Relaxed structures: Ca3Y on amorphous HfO2

The learned potential PET-MAD made the oxide and the electrode by melting and quenching. DFT then relaxed the atoms toward forces of 0.1 eV/Å.

A periodic stack of oxide and electrode (Ca23Hf42O84Y7), relaxed in r2SCAN:
156
Lattice="10.5 0 0 0 10.5 0 0 0 25.3908" pbc="T T T"
Hf 8.745 0.514 0.063
O 8.884 2.584 0.116
Hf 4.105 5.54 0.146
Hf 5.407 0.133 0.158
O 10.475 9.787 0.189
O 7.337 9.572 0.682
Hf 7.07 6.65 0.902
O 1.242 2.063 0.985
O 0.267 7.482 1.278
O 4.609 9.29 1.268
O 3.399 4.221 1.562
O 0.454 4.489 1.607
O 5.681 5.505 1.565
O 3.35 6.841 1.691
O 1.955 9.925 1.783
O 6.135 1.049 1.965
O 9.012 0.348 2.183
O 8.599 6.119 2.25
Hf 0.104 9.273 2.296
Hf 1.908 3.245 2.48
O 6.718 7.768 2.622
Hf 3.394 8.669 2.661
Hf 7.18 9.687 2.743
Hf 0.162 6.093 2.807
Hf 4.151 5.492 3.195
O 3.013 1.687 3.291
Hf 4.968 1.573 3.506
O 1.29 7.899 3.578
O 4.907 3.549 3.736
O 9.066 8.411 3.664
O 0.556 2.419 3.802
O 2.089 4.92 3.799
O 5.361 9.91 3.761
Hf 9.172 1.605 4.009
O 0.118 10.443 4.085
O 7.86 3.046 4.216
Hf 7.827 6.638 4.178
O 3.851 7.385 4.241
O 5.959 5.784 4.294
O 2.864 9.856 4.393
O 9.677 5.668 4.501
O 7.864 0.049 4.69
Hf 1.761 0.968 4.856
Hf 6.316 3.952 5.275
O 5.477 1.491 5.454
Hf 9.808 9.22 5.531
O 6.841 8.024 5.612
Hf 2.292 8.243 5.567
Hf 5.926 9.907 5.726
Hf 9.222 4.138 5.818
Hf 2.755 4.472 5.825
O 9.702 1.943 5.995
Hf 4.94 6.679 5.967
O 2.571 2.35 6.152
O 0.384 7.707 6.197
O 0.707 4.42 6.33
O 1.199 10.072 6.333
O 4.308 8.755 6.446
O 2.877 6.415 6.59
O 4.736 4.497 6.743
O 7.336 3.214 6.918
O 9.023 9.694 7.278
Ca 4.596 2.142 7.539
Y 8.228 1.268 7.601
Ca 0.586 6.172 7.822
Y 1.033 2.789 7.887
Ca 7.614 8.009 7.973
Y 7.475 4.586 8.637
Y 4.263 9.104 8.635
Ca 0.505 9.753 8.562
Y 3.899 5.396 8.803
Ca 9.626 2.565 10.99
Y 5.759 7.031 11.026
Ca 6.782 10.451 11.137
Ca 2.849 1.295 11.16
Ca 9.366 6.766 11.268
Ca 2.379 8.148 11.362
Ca 5.972 3.548 11.867
Ca 2.061 4.743 11.94
Ca 7.411 7.969 14.2
Ca 4.194 9.742 14.215
Ca 9.799 0.471 14.343
Ca 4.578 5.697 14.642
Ca 9.169 4.543 14.658
Ca 0.947 7.592 14.674
Ca 2.365 2.722 15.118
Ca 6.113 2.019 15.737
Y 8.726 8.39 17.31
Ca 1.983 10.291 17.461
Ca 4.855 7.928 17.616
Ca 1.793 5.849 17.69
O 6.16 2.201 17.958
Ca 6.837 4.985 18.15
O 8.389 10.115 18.628
Hf 4.226 2.709 18.687
Hf 6.537 0.426 18.905
O 0.211 4.904 18.945
O 7.964 7.061 18.94
O 2.482 1.729 19.189
O 2.942 4.329 19.213
O 5.818 9.077 19.245
O 5.404 6.401 19.275
Hf 1.084 3.213 19.49
Hf 10.036 10.432 19.662
O 1.594 9.896 19.789
O 4.761 0.996 19.853
O 5.406 3.86 20.023
O 8.181 4.478 19.98
Hf 9.462 6.107 19.987
O 10.128 1.924 20.056
O 10.015 8.318 20.374
Hf 6.562 7.664 20.476
O 7.256 1.3 20.574
Hf 4.088 5.529 20.563
Hf 3.137 0.354 20.766
Hf 1.568 8.091 20.853
Hf 7.04 3.275 21.084
O 2.45 6.381 21.431
O 1.174 3.392 21.465
O 7.312 9.311 21.506
O 10.097 0.029 21.717
O 10.44 5.808 21.738
O 8.18 6.906 21.685
O 3.253 9.038 21.663
O 5.105 7.05 21.821
O 3.638 4.321 22.214
Hf 10.267 2.015 22.26
O 2.861 1.389 22.352
Hf 9.182 8.729 22.381
Hf 6.907 0.49 22.595
O 8.268 2.161 22.635
O 5.717 2.293 22.595
O 7.335 4.525 22.657
Hf 1.642 5.018 22.745
O 0.715 8.248 22.723
O 10 3.824 23.321
Hf 8.979 5.711 23.272
Hf 4.195 8.077 23.412
Hf 3.885 2.752 23.462
O 5.387 9.785 23.618
O 8.46 10.171 23.635
O 0.47 1.443 24.071
O 2.845 6.541 24.129
O 9.202 7.577 24.101
Hf 7.157 3.366 24.32
O 2.209 3.712 24.301
O 0.43 5.709 24.41
O 2.518 9.084 24.512
O 6.861 1.317 24.682
O 5.202 3.91 24.697
Hf 0.864 7.699 24.69
O 5.415 7.051 24.817
O 7.916 5.186 25.039
O 3.74 1.237 25.059
Hf 0.252 3.469 25.202
Hf 1.846 0.374 25.272

A periodic stack of oxide and electrode (Ca23Hf42O84Y7), relaxed in r2SCAN:
156
Lattice="10.5 0 0 0 10.5 0 0 0 25.9513" pbc="T T T"
O 6.838 9.179 0.04
Hf 7.794 0.435 0.123
Hf 5.723 3.293 0.089
O 4.987 1.323 0.228
O 9.562 8.248 0.191
O 7.575 2.371 0.5
O 1.257 6.043 0.78
Hf 2.737 7.618 0.785
O 4.02 9.285 0.965
O 9.347 0.189 1.381
O 4.459 3.281 1.645
O 6.596 4.475 1.627
O 7.284 7.153 1.592
O 2.691 1.058 1.733
O 10.146 3.489 1.659
Hf 5.741 8.522 1.718
O 4.353 6.828 1.761
Hf 0.568 1.542 1.938
Hf 10.084 8.802 2.133
O 6.38 10.426 2.241
O 1.613 8.376 2.295
Hf 4.621 1.283 2.392
Hf 8.063 3.28 2.403
O 9.768 6.797 2.543
Hf 0.484 5.131 2.566
Hf 4.687 5.013 2.686
O 2.543 4.857 2.854
O 6.626 2.154 3.247
O 0.566 10.449 3.249
O 9.144 1.803 3.56
O 8.772 4.774 3.644
Hf 7.822 6.768 3.556
O 8.653 8.984 3.599
O 1.142 2.556 3.671
O 6.111 8.192 3.735
Hf 7.606 0.43 3.936
O 3.95 2.294 3.991
O 6.176 5.552 4.02
O 3.928 10.239 3.973
Hf 2.103 9.292 4.136
Hf 2.635 3.753 4.627
O 0.77 5.111 4.694
O 0.663 7.895 4.768
O 3.234 7.768 4.914
Hf 0.183 1.496 5.167
O 6.138 0.33 5.357
O 8.673 6.933 5.365
Hf 5.117 8.712 5.444
O 8.926 0.267 5.615
Hf 4.25 1.255 5.704
Hf 9.34 4.813 5.704
Hf 9.608 8.821 5.679
Hf 5.411 4.926 5.837
O 0.999 10.16 5.777
Hf 1.815 6.615 5.93
O 2.269 2.104 6.048
O 3.1 5.033 6.21
O 9.913 2.975 6.297
O 7.429 4.75 6.326
O 4.869 3.005 6.479
O 5.307 6.899 6.487
O 3.933 9.939 6.646
Ca 7.508 6.889 7.434
Ca 7.313 0.123 7.514
O 2.091 7.56 7.637
Ca 2.004 9.941 7.898
Ca 3.059 3.448 7.976
Ca 4.181 7.276 8.529
Ca 9.639 3.116 8.668
Ca 0.387 6.778 8.972
Y 6.106 3.05 10.511
Y 8.445 0.468 11.145
Ca 7.358 7.019 11.102
Ca 2.159 1.798 11.23
Y 5.143 10.003 11.428
Ca 3.472 5.669 11.76
Ca 0.66 8.402 12.248
Ca 9.611 4.235 12.435
Y 6.548 1.987 13.792
Y 7.44 9.092 14.094
Ca 10.394 0.934 14.212
Ca 6.388 5.547 14.496
Ca 2.773 3.599 14.867
Ca 3.543 8.448 15.116
Ca 10.152 6.658 15.757
Y 9.146 3.155 16.851
Ca 5.669 0.513 17.088
Ca 9.008 10.032 17.366
Y 1.536 1.114 17.497
Ca 5.759 3.82 17.831
Ca 6.717 7.228 18.03
Ca 1.962 4.944 18.355
O 9.953 1.361 18.503
O 7.291 10.342 18.897
O 2.175 2.77 19.114
Ca 2.979 8.718 19.293
O 5.489 2.197 19.465
Hf 8.112 1.797 19.586
Hf 8.891 4.898 19.649
O 5.223 7.946 19.713
Hf 3.539 1.448 19.945
O 5.49 4.88 19.877
O 1.571 0.445 20.028
O 7.88 6.709 19.955
Hf 0.472 2.526 20.231
O 0.408 4.752 20.206
O 2.739 6.305 20.159
Hf 6.01 9.815 20.396
O 4.146 10.227 20.737
Hf 4.61 6.371 20.835
O 10.181 7.91 20.755
O 7.867 3.583 20.853
O 9.59 1.171 21.156
Hf 5.797 3.321 21.243
O 6.856 1.046 21.271
Hf 0.406 9.793 21.302
Hf 0.971 6.394 21.417
O 2.022 8.402 21.553
O 4.024 2.39 21.684
Hf 8.335 7.493 21.764
O 6.641 8.777 21.988
O 1.308 2.6 22.146
O 9.444 5.762 22.132
O 4.472 4.747 22.234
O 9.171 9.464 22.4
O 6.814 5.924 22.54
O 4.421 7.385 22.721
Hf 8.118 1.294 22.827
O 1.913 5.327 22.826
O 6.812 2.985 23.105
Hf 2.953 3.448 23.116
O 1.01 10.245 23.203
Hf 8.236 4.538 23.344
O 9.369 2.834 23.461
Hf 2.704 8.367 23.508
O 0.661 7.448 23.573
Hf 5.171 5.763 23.928
O 8.208 7.93 23.983
Hf 6.026 9.008 23.971
O 6.874 0.337 24.104
Hf 0.622 1.814 24.056
O 2.794 1.685 24.169
O 4.137 9.666 24.156
Hf 10.045 9.039 24.299
O 9.321 0.511 24.587
O 1.278 3.698 24.64
O 4.334 4.082 24.729
Hf 0.958 5.629 24.757
O 2.995 6.742 24.845
O 9.386 5.532 24.895
O 6.889 4.955 24.956
O 5.859 7.261 25.076
O 1.866 9.073 25.394
Hf 3.061 0.407 25.718
Hf 7.895 6.833 25.651
O 1.015 1.156 25.926

A periodic stack of oxide and electrode (Ca23Hf42O84Y7), relaxed in r2SCAN:
156
Lattice="10.5 0 0 0 10.5 0 0 0 25.1984" pbc="T T T"
Hf 2.833 10.244 0.058
O 1.181 0.91 0.167
O 6.442 0.813 0.301
Hf 0.689 4.311 0.268
Hf 0.371 7.667 0.71
O 9.694 5.814 0.905
O 1.83 6.097 0.927
O 7.089 5.314 1.047
Hf 5.983 9.327 1.023
O 4.321 5.563 1.153
O 8.135 2.456 1.355
O 2.487 3.598 1.502
O 2.065 8.923 1.455
Hf 10.205 1.048 1.586
O 4.827 2.689 1.636
O 9.97 9.251 1.573
O 10.368 3.191 1.736
O 3.919 0.195 1.772
O 7.523 7.939 1.764
Hf 8.534 4.367 2.214
Hf 5.862 6.574 2.204
Hf 6.454 1.732 2.314
O 4.872 8.385 2.547
O 7.049 10.294 2.595
O 1.472 0.85 2.722
Hf 2.995 5.273 2.816
Hf 3.31 1.894 2.967
Hf 3.039 9.233 3.14
Hf 8.629 9.103 3.168
O 2.543 7.227 3.32
O 7.051 3.383 3.431
O 9.536 0.452 3.515
O 7.314 5.838 3.539
O 4.743 5.837 3.739
O 9.93 7.442 3.666
O 9.628 4.831 3.787
O 5.237 1.386 3.864
O 3.875 3.603 3.977
O 1.742 5.134 4.52
O 3.171 0.403 4.571
O 1.498 2.613 4.598
O 1.37 9.215 4.62
Hf 0.683 0.776 4.728
Hf 6.011 4.592 4.814
Hf 1.164 7.184 4.785
Hf 8.554 6.477 4.987
O 8.05 8.441 5.018
Hf 10.44 4.032 5.401
Hf 5.107 0.82 5.738
Hf 2.912 3.598 5.803
O 9.833 2.095 5.874
O 7.105 0.669 6.034
O 8.365 4.39 6.017
O 6.576 6.303 6.044
O 6.031 3.001 6.104
O 10.328 6.168 6.072
O 4.316 4.986 6.327
O 2.609 7.33 6.339
O 4.895 9.256 6.254
Hf 4.67 7.112 6.587
O 3.754 2.022 6.736
Hf 7.914 2.395 6.681
Ca 2.565 9.605 6.781
O 1.316 3.972 6.969
Ca 7.414 9.278 7.076
Ca 1.418 6.059 7.925
Y 5.055 3.587 8.152
Ca 7.837 5.62 8.172
Ca 0.647 2.162 8.295
Ca 0.396 9.248 10.006
Ca 4.393 7.089 10.144
Ca 4.053 0.504 10.226
Ca 7.837 2.384 10.343
Ca 2.92 3.838 11.117
Ca 10.311 5.637 11.108
Ca 7.306 9.163 11.22
Y 0.631 1.545 12.443
Ca 7.115 5.23 13.075
Y 2.724 9.392 13.103
Ca 4.382 2.067 13.886
Ca 3.497 6.023 13.926
Ca 9.876 8.477 13.863
Y 0.188 4.481 14.274
Y 8.354 1.637 14.399
Ca 6.025 9.146 14.861
Ca 0.984 0.629 16.28
Y 6.357 5.878 16.683
Ca 2.8 4.013 17.049
Ca 2.699 7.685 16.984
Ca 6.091 2.602 17.159
Y 9.523 3.703 17.203
Ca 9.602 7.167 17.196
Ca 8.213 10.483 18.077
O 4.51 4.109 18.533
O 0.749 0.247 18.628
O 0.973 7.503 18.628
O 1.075 3.505 18.719
O 9.484 5.426 18.723
O 6.562 6.349 18.828
O 3.974 8.01 18.754
O 8.984 8.539 19.049
Hf 1.057 5.514 19.291
O 6.644 2.545 19.381
O 6.406 9.709 19.37
Hf 4.357 6.13 19.524
Hf 7.815 4.702 19.68
Hf 0.4 9.058 19.683
Hf 0.238 1.933 19.755
Hf 4.461 9.566 19.943
O 4.055 1.084 19.999
Hf 7.307 7.952 20.067
O 9.218 0.613 20.243
Hf 4.774 2.98 20.16
O 2.302 9.317 20.587
O 2.746 5.49 20.664
Hf 7.754 1.843 20.942
O 5.608 4.827 20.879
O 5.345 7.703 20.875
O 8.197 6.312 20.981
O 0.272 5.034 21.176
O 0.215 7.869 21.517
O 7.974 3.744 21.589
O 0.755 2.419 21.702
O 3.385 3.022 21.743
O 5.83 2.198 21.879
O 7.551 8.744 21.973
O 4.887 10.028 21.963
Hf 1.911 4.35 22.295
Hf 9.744 6.247 22.401
Hf 4.08 1.283 22.496
Hf 1.829 8.794 22.465
Hf 6.503 4.684 22.726
O 8.049 1.026 22.828
O 3.518 7.651 22.815
O 0.058 10.135 22.786
Hf 5.533 8.345 22.865
O 2.466 0.12 23.162
Hf 8.721 9.635 23.422
O 8.22 5.489 23.547
Hf 0.408 1.564 23.553
O 0.699 5.486 23.636
O 5.918 6.475 23.629
O 3.493 5.049 23.836
O 1.821 3.143 24.102
O 9.474 7.798 24.245
O 9.685 2.991 24.315
O 6.102 3.475 24.275
O 7.015 8.831 24.441
O 3.989 1.585 24.473
O 1.714 8.206 24.453
Hf 7.706 2.063 24.579
Hf 3.526 6.84 24.817
O 4.411 8.972 24.759
O 9.182 0.516 24.969
Hf 7.634 6.81 25.018
Hf 3.981 3.475 25.168

A periodic stack of oxide and electrode (Ca23Hf42O84Y7), relaxed in r2SCAN:
156
Lattice="10.5 0 0 0 10.5 0 0 0 25.3204" pbc="T T T"
Hf 5.399 4.56 0.058
Hf 3.008 7.085 0.209
O 4.965 0.565 0.33
Hf 3.224 1.967 0.337
Hf 1.162 9.99 0.286
O 9.636 10.472 0.411
O 1.227 1.463 0.738
O 8.787 2.602 0.891
Hf 7.355 7.047 0.892
O 8.999 5.7 1.045
O 1.318 6.314 1.149
Hf 6.78 1.851 1.163
O 3.884 5.664 1.34
O 7.302 10.276 1.305
O 5.01 2.896 1.443
O 3.073 8.815 1.387
O 2.685 3.359 1.748
O 6.517 5.282 1.721
O 5.617 7.757 1.853
Hf 5.064 9.752 1.944
O 0.674 9.466 2.228
O 3.275 0.721 2.31
Hf 8.806 4.188 2.346
Hf 9.074 9.811 2.527
O 0.218 3.712 2.638
Hf 1.844 4.947 2.554
O 8.275 7.908 2.556
O 7.286 2.954 2.809
O 5.72 0.956 2.969
Hf 5.068 5.963 3.025
Hf 4.013 2.474 3.322
Hf 2.332 9.722 3.416
O 9.548 0.861 3.739
O 3.156 6.005 3.809
O 4.401 9.344 3.894
O 5.196 4.134 4.01
O 8.058 5.527 4.027
O 7.486 9.763 4.107
O 2.375 3.509 4.23
Hf 0.396 2.327 4.398
O 0.619 5.886 4.423
O 1.674 0.728 4.511
O 9.101 3.407 4.524
O 5.813 7.095 4.528
O 9.749 8.789 4.455
Hf 7.833 7.639 4.566
Hf 7.037 3.575 4.767
Hf 5.867 0.252 4.996
O 4.333 1.593 5.11
O 2.302 8.604 5.277
O 7.165 1.744 5.578
Hf 2.224 5.14 5.587
Hf 9.612 5.021 5.716
Hf 8.995 10.498 5.686
Hf 4.452 7.832 5.792
Hf 0.443 7.919 5.84
O 0.668 3.676 6.04
O 8.96 6.934 6.151
Ca 2.855 0.461 6.481
O 7.561 4.467 6.522
O 3.764 6.092 6.464
O 4.795 9.769 6.534
O 0.957 6.241 6.885
O 10.326 9.491 6.898
Ca 7.582 2.444 7.871
Y 7.62 6.194 7.971
Ca 0.854 2.941 8.115
Y 6.273 9.436 8.145
Ca 4.258 4.841 8.274
Ca 0.834 6.421 9.131
Ca 10.112 10.033 9.053
Ca 3.567 0.924 10.521
Ca 4.47 7.548 10.713
Ca 9.596 3.678 10.986
Y 6.026 4.055 11.104
Ca 8.15 7.231 11.634
Y 7.392 0.74 11.687
Y 2.565 4.359 11.655
Ca 1.189 8.538 12.602
Y 7.874 3.701 13.901
Ca 0.785 1.651 14.105
Ca 4.561 2.374 14.149
Y 0.581 5.309 14.166
Ca 4.878 9.373 14.158
Ca 4.548 5.86 14.383
Ca 8.384 7.105 15.403
Ca 7.995 0.446 15.915
Ca 1.635 8.242 16.677
Ca 9.406 3.436 17.186
Ca 2.293 4.238 17.269
Ca 4.16 0.735 17.565
Ca 5.817 3.972 17.66
Ca 5.592 7.62 17.819
O 8.855 1.145 17.946
O 0.428 8.688 18.601
O 5.766 1.884 18.836
O 7.789 3.78 18.893
Hf 10.444 0.092 19.01
O 3.866 3.813 18.968
O 3.707 7.683 19.153
O 5.776 5.74 19.298
Hf 7.657 1.85 19.488
O 1.744 5.416 19.489
Hf 0.09 6.83 19.593
O 6.133 8.995 19.571
O 3.873 0.374 19.79
O 8.544 7.206 19.824
Hf 3.784 5.71 19.96
O 8.792 10.122 20.073
Hf 0.803 3.511 20.157
O 9.746 2.231 20.349
Hf 7.547 5.356 20.306
Hf 4.361 2.378 20.405
O 9.697 5.028 20.443
Hf 4.303 9.078 20.472
O 0.715 0.191 20.94
Hf 7.536 8.652 20.936
O 2.28 2.341 20.993
O 0.904 7.559 21.192
O 7.476 1.215 21.407
O 3.919 4.355 21.537
O 6.812 6.813 21.675
O 3.808 7.056 21.681
Hf 9.472 0.678 21.908
O 7.599 4.177 21.974
O 1.005 4.32 22.042
O 5.679 9.081 22.128
O 2.972 9.602 22.074
Hf 2.099 0.934 22.457
O 4.521 1.345 22.459
Hf 9.568 4.459 22.629
Hf 2.135 7.823 22.646
O 8.587 9.442 22.616
Hf 6.592 2.423 22.717
O 9.509 6.3 23.147
O 9.116 2.349 23.164
Hf 2.76 4.348 23.167
Hf 5.564 7.129 23.252
O 0.354 0.485 23.529
Hf 4.844 10.219 23.721
O 1.85 2.578 23.829
O 6.788 0.639 23.9
O 1.877 6.098 23.873
O 4.257 5.754 24.087
O 3.927 8.267 24.082
O 2.851 0.229 24.417
O 4.054 3.329 24.404
O 6.675 5.99 24.543
O 1.174 8.274 24.514
O 10.358 4.285 24.572
O 6.407 8.544 24.636
Hf 8.081 9.694 24.575
O 6.638 3.119 24.729
Hf 10.293 2.284 24.884
Hf 10.319 6.418 24.948
O 8.941 7.953 25.232

A periodic stack of oxide and electrode (Ca23Hf42O84Y7), relaxed in r2SCAN:
156
Lattice="10.5 0 0 0 10.5 0 0 0 25.7911" pbc="T T T"
O 4.301 3.419 0.022
Hf 6.368 3.915 0.156
Hf 1.175 1.341 0.279
Hf 4.676 9.996 0.35
Hf 7.898 0.93 0.528
Hf 2.561 4.29 0.603
Hf 0.161 8.325 0.602
O 7.979 5.121 0.775
O 9.781 1.801 1.127
O 9.063 9.606 1.08
O 1.282 10.008 1.178
O 6.564 2.316 1.349
O 0.234 4.58 1.256
O 6.481 10.28 1.574
O 2.114 2.432 1.71
O 1.611 7.51 1.807
O 7.163 7.473 1.799
O 5.819 4.706 2.075
O 2.638 5.204 2.301
O 9.792 7.272 2.262
O 4.116 9.404 2.268
O 4.468 1.56 2.794
Hf 9.851 3.064 2.79
Hf 7.437 5.74 2.817
Hf 0.773 5.831 2.84
Hf 8.553 8.73 2.85
Hf 2.266 9.093 2.872
Hf 5.908 3.019 3.221
O 7.956 2.807 3.361
O 9.248 4.991 3.373
Hf 5.534 10.451 3.495
O 1.912 0.387 3.724
Hf 2.661 2.295 3.678
O 1.067 3.745 3.796
O 10.178 9.278 4.058
O 9.891 1.614 4.179
O 7.27 9.614 4.169
O 8.008 7.157 4.397
O 4.227 3.357 4.535
O 6.686 4.684 4.58
O 2.372 8.092 4.622
O 6.298 1.521 4.705
O 4.897 6.861 4.666
O 0.458 5.991 4.944
O 4.323 10.129 5.043
Hf 0.457 0.249 5.206
Hf 8.19 2.059 5.386
Hf 4.821 5.093 5.503
O 1.774 2.074 5.607
Hf 8.903 5.656 5.567
O 9.468 3.691 5.793
Hf 4.234 8.27 5.806
Hf 1.108 3.986 5.984
Hf 7.936 8.735 5.972
O 2.771 5.12 6.079
O 8.852 0.223 6.17
Hf 1.103 7.534 6.204
O 9.547 7.525 6.506
Ca 4.894 1.534 6.564
O 6.064 8.761 6.621
O 0.991 9.529 6.691
O 7.221 2.302 7.173
O 2.943 7.772 7.313
Y 6.646 4.108 8.341
Y 3.09 5.654 8.286
Ca 8.332 0.612 8.428
Ca 9.364 6.891 8.733
Ca 5.896 7.823 8.674
Ca 2.087 9.579 8.652
Ca 0.07 3.591 9.744
Y 3.621 2.641 10.309
Ca 1.406 6.736 11.533
Ca 7.957 8.702 11.524
Ca 7.204 2.166 11.584
Y 5.062 5.548 11.748
Ca 4.146 9.555 11.884
Ca 0.528 0.365 12.018
Y 8.375 5.298 13.029
Ca 0.98 3.712 13.912
Ca 4.522 2.354 14.144
Y 9.994 7.825 14.398
Ca 6.351 8.383 14.705
Ca 8.526 1.394 15.018
Ca 2.998 6.587 15.028
Ca 1.723 10.24 15.883
Ca 6.263 5.1 16.284
Ca 9.652 5.57 17.435
Y 8.732 9.105 17.515
Ca 2.858 2.688 17.64
Ca 5.097 9.328 18.047
O 7.133 5.118 18.349
Ca 9.972 1.627 18.904
Ca 2.993 6.474 18.88
O 8.959 7.292 18.939
O 0.758 6.202 19.024
O 7.146 9.179 19.145
Hf 6.976 6.962 19.289
O 9.455 3.845 19.439
O 9.769 9.828 19.433
O 3.686 1.786 19.566
O 4.983 7.381 19.64
O 7.33 1.673 19.703
Hf 7.395 3.768 19.894
O 2.065 8.544 19.951
Hf 2.481 0.107 20.1
Hf 0.139 7.897 20.088
Hf 0.576 4.675 20.295
O 4.477 10.005 20.291
Hf 5.467 1.385 20.61
O 5.411 3.446 20.628
Hf 8.184 9.962 20.791
O 2.705 5.362 20.927
O 7.153 5.723 20.873
Hf 3.138 3.24 21.023
Hf 4.576 8.196 21.456
O 9.378 1.063 21.687
O 0.324 6.449 21.655
O 9.349 8.524 21.664
O 6.551 8.744 21.669
O 7.809 3.556 21.872
O 1.166 3.651 21.983
O 1.745 10.292 21.978
O 6.854 0.67 22.131
O 4.202 1.567 22.198
Hf 0.646 1.642 22.411
O 5.213 6.589 22.647
Hf 6.612 5.074 22.733
Hf 2.113 5.459 22.927
O 2.848 7.504 22.892
O 3.461 3.88 23.072
Hf 8.057 2.099 23.237
O 4.493 9.325 23.235
Hf 9.712 7.218 23.347
O 9.86 2.843 23.596
Hf 6.574 9.638 23.575
O 6.116 3.294 23.793
O 8.247 5.551 23.775
Hf 2.258 9.565 23.805
O 7.909 8.14 23.926
O 0.379 5.534 23.982
Hf 4.317 2.253 24.069
O 0.874 0.616 24.199
O 0.614 8.445 24.308
O 8.144 0.325 24.428
Hf 4.292 7.161 24.46
O 5.72 0.752 24.864
O 2.944 5.761 24.946
O 5.866 5.812 25.014
Hf 9.822 4.274 25.116
O 3.183 0.755 25.17
O 8.076 2.885 25.237
O 1.252 3.239 25.181
O 5.834 8.479 25.315
O 3.269 8.642 25.442
O 9.484 6.953 25.489
Hf 7.454 7.003 25.602

A periodic stack of oxide and electrode (Ca23Hf42O84Y7), relaxed in r2SCAN:
156
Lattice="10.5 0 0 0 10.5 0 0 0 26.2938" pbc="T T T"
O 1.619 5.896 0.097
O 9.664 10.356 0.115
O 3.942 3.434 0.283
Hf 6.251 2.927 0.584
O 4.389 8.52 0.644
Hf 3.142 1.348 0.698
Hf 5.752 6.848 0.715
O 1.367 8.395 0.742
Hf 5.644 10.292 0.67
O 7.196 8.801 0.838
O 8.169 3.663 0.917
O 3.889 6.07 1.067
O 9.922 5.5 1.194
Hf 0.135 3.54 1.625
O 7.498 6.236 1.736
O 5.028 1.703 1.751
O 2.087 2.737 1.943
Hf 0.771 6.846 1.911
Hf 0.096 9.984 1.894
O 2.14 0.086 2.042
O 10.24 1.615 2.179
O 5.605 4.234 2.209
Hf 3.546 4.385 2.183
O 9.715 8.118 2.303
O 5.623 7.558 2.743
Hf 3.957 9.122 2.69
O 1.454 4.98 2.79
Hf 7.625 8.607 2.774
O 5.982 10.017 2.791
O 7.369 2.313 2.928
O 8.707 10.273 3.04
Hf 7.42 4.421 3.081
O 2.309 7.773 3.114
O 9.402 3.879 3.432
Hf 2.041 1.374 3.779
Hf 9.056 1.555 3.939
Hf 5.578 1.705 3.851
O 3.616 3.003 3.887
O 3.831 0.275 3.986
O 4.073 5.695 4.012
O 0.611 10.374 4.019
O 7.531 5.892 4.475
O 0.615 2.53 4.619
O 0.337 6.642 4.598
O 6.098 3.647 4.726
Hf 5.652 6.895 4.711
Hf 0.547 4.5 4.764
O 7.351 8.276 4.903
O 4.272 8.365 4.923
Hf 2.433 7.042 4.951
O 7.137 1.039 5.056
Hf 4.282 4.113 5.536
O 2.284 5.016 5.679
Hf 8.951 6.743 5.682
O 9.412 0.737 5.885
O 2.161 0.844 5.929
O 4.661 1.749 5.885
O 2.079 8.606 6.143
Hf 0.583 9.995 6.085
Hf 7.782 9.96 6.149
Hf 3.995 10.239 6.075
O 9.729 4.862 6.19
O 5.138 5.848 6.343
O 9.53 8.617 6.313
O 5.824 9.887 6.832
Ca 6.355 2.197 7.248
O 8.226 6.522 7.512
Ca 2.238 2.106 7.829
Y 9.424 4.683 8.371
Ca 6.124 5.92 8.371
Ca 9.349 8.178 8.726
Y 9.313 1.052 8.999
Ca 6.028 9.848 9.124
Ca 1.991 9.62 9.796
Ca 2.681 5.434 9.903
Y 7.239 3.249 10.733
Y 4.136 1.833 10.988
Y 0.363 2.983 11.484
Ca 7.972 6.675 11.701
Y 8.234 0.232 12.275
Ca 4.67 8.525 12.297
Ca 0.908 6.72 13.098
Ca 4.662 4.753 13.297
Ca 1.591 0.075 13.519
Ca 8.453 3.9 14.449
Ca 5.427 1.128 14.817
Ca 7.318 7.825 15.132
Ca 1.722 3.618 15.596
Ca 3.59 7.541 15.896
Ca 9.29 0.582 16.149
Ca 10.327 6.918 17.013
Ca 2.549 0.311 17.386
Ca 5.936 4.709 17.401
Y 6.336 9.545 18.208
Ca 8.504 2.951 19.265
O 10.027 7.041 19.327
O 2.841 1.165 19.395
Ca 9.774 9.445 19.433
O 6.839 4.565 19.467
O 7.457 8.395 19.735
Hf 8.057 6.386 19.784
Hf 1.284 2.27 20.02
O 5.357 10.141 20.123
O 1.635 4.187 20.186
O 9.987 1.648 20.566
O 9.343 4.843 20.601
Hf 0.627 6.066 20.816
Hf 4.062 0.975 20.997
O 4.569 3.123 21
O 6.631 6.342 21.29
Hf 6.219 4.285 21.42
O 2.75 6.164 21.366
Hf 6.648 9.146 21.454
O 8.976 9.725 21.518
O 7.767 2.959 21.633
O 0.965 7.963 21.699
O 2.256 2.128 21.795
O 2.913 9.911 21.834
Hf 2.913 4.176 21.981
Hf 8.831 1.178 22.232
O 6.791 0.512 22.255
O 5.04 8.116 22.367
Hf 2.936 7.913 22.476
O 0.768 4.764 22.581
Hf 9.142 4.465 22.666
Hf 9.727 8.231 22.693
O 4.754 4.972 22.833
O 4.35 1.158 23.04
O 7.637 8.228 23.075
O 7.282 5.002 23.252
O 0.482 0.448 23.364
O 9.572 2.666 23.516
Hf 6.265 6.775 23.47
Hf 2.552 0.39 23.709
O 2.155 6.633 24.04
O 2.734 3.854 24.068
O 8.44 0.445 24.18
Hf 6.055 0.948 24.188
O 2.817 9.004 24.307
O 9.583 5.26 24.596
O 9.814 8.242 24.611
O 5.833 2.926 24.714
Hf 1.081 4.944 24.697
Hf 4.548 4.457 24.869
O 4.719 6.624 24.943
O 6.199 9.576 24.888
Hf 10.257 1.336 25.033
Hf 8.187 9.162 25.307
O 7.334 7.063 25.356
O 4.358 0.697 25.517
O 1.733 1.016 25.522
Hf 2.814 7.517 25.823
O 0.318 3.225 25.935
O 6.23 4.942 26.093
O 6.971 1.179 26.216
Hf 8.341 5.438 26.229
